Relaxed structures: Im-3m Fe(111) on R-3m Sb2Te2Se(0001)

1 cell of Fe(111) on 1 of Sb2Te2Se(0001), with [1-10] along [1-210]; the film is strained by +4.0% and +4.0% in the plane and −4.4% along its normal. The learned potential PET-MAD placed the film on the substrate, for up to three pairs of terminations. DFT then relaxed up to 6 Å on each side of the interface, with the rest of the substrate held and the rest of the film rigid, and the same atoms of each slab alone.

The interface (Fe14Sb6Se3Te6), relaxed in r2SCAN+rVV10:
29
Lattice="4.1991 0 0 -2.0995 3.6365 0 0 0 53.76" pbc="T T F"
Te -2.095 3.635 7.44
Sb 2.103 1.214 9.163
Se 0.006 2.427 10.96
Sb 0 0 12.754
Te 2.099 1.212 14.488
Te 0 2.424 17.597
Sb 0 0 19.331
Se 2.099 1.212 21.113
Sb 0 2.424 22.894
Te 0 0 24.628
Te 2.099 1.212 27.738
Sb 0 2.424 29.472
Se -2.099 3.636 31.263
Sb 2.075 1.239 33.012
Te -0.025 2.456 34.98
Fe 2.075 1.247 36.084
Fe 4.172 0.038 36.833
Fe -0.027 2.464 37.656
Fe 2.072 1.251 38.444
Fe 4.171 0.038 39.247
Fe -0.028 2.462 40.057
Fe 2.069 1.249 40.853
Fe 4.166 0.039 41.683
Fe -0.033 2.464 42.471
Fe 2.067 1.251 43.259
Fe 4.166 0.039 44.047
Fe -0.033 2.464 44.835
Fe 2.067 1.251 45.623
Fe 4.166 0.039 46.411

The strained slab of Im-3m Fe(111) alone (Fe14), relaxed in r2SCAN+rVV10:
14
Lattice="4.1991 0 0 -2.0995 3.6365 0 0 0 24" pbc="T T F"
Fe 2.104 1.261 6.875
Fe 4.173 0.031 7.623
Fe -0.03 2.454 8.227
Fe 2.07 1.243 9.149
Fe 4.169 0.03 9.979
Fe -0.026 2.458 10.747
Fe 2.076 1.248 11.569
Fe 4.171 0.037 12.394
Fe -0.028 2.461 13.182
Fe 2.072 1.249 13.97
Fe 4.171 0.037 14.758
Fe -0.028 2.461 15.546
Fe 2.072 1.249 16.333
Fe 4.171 0.037 17.121
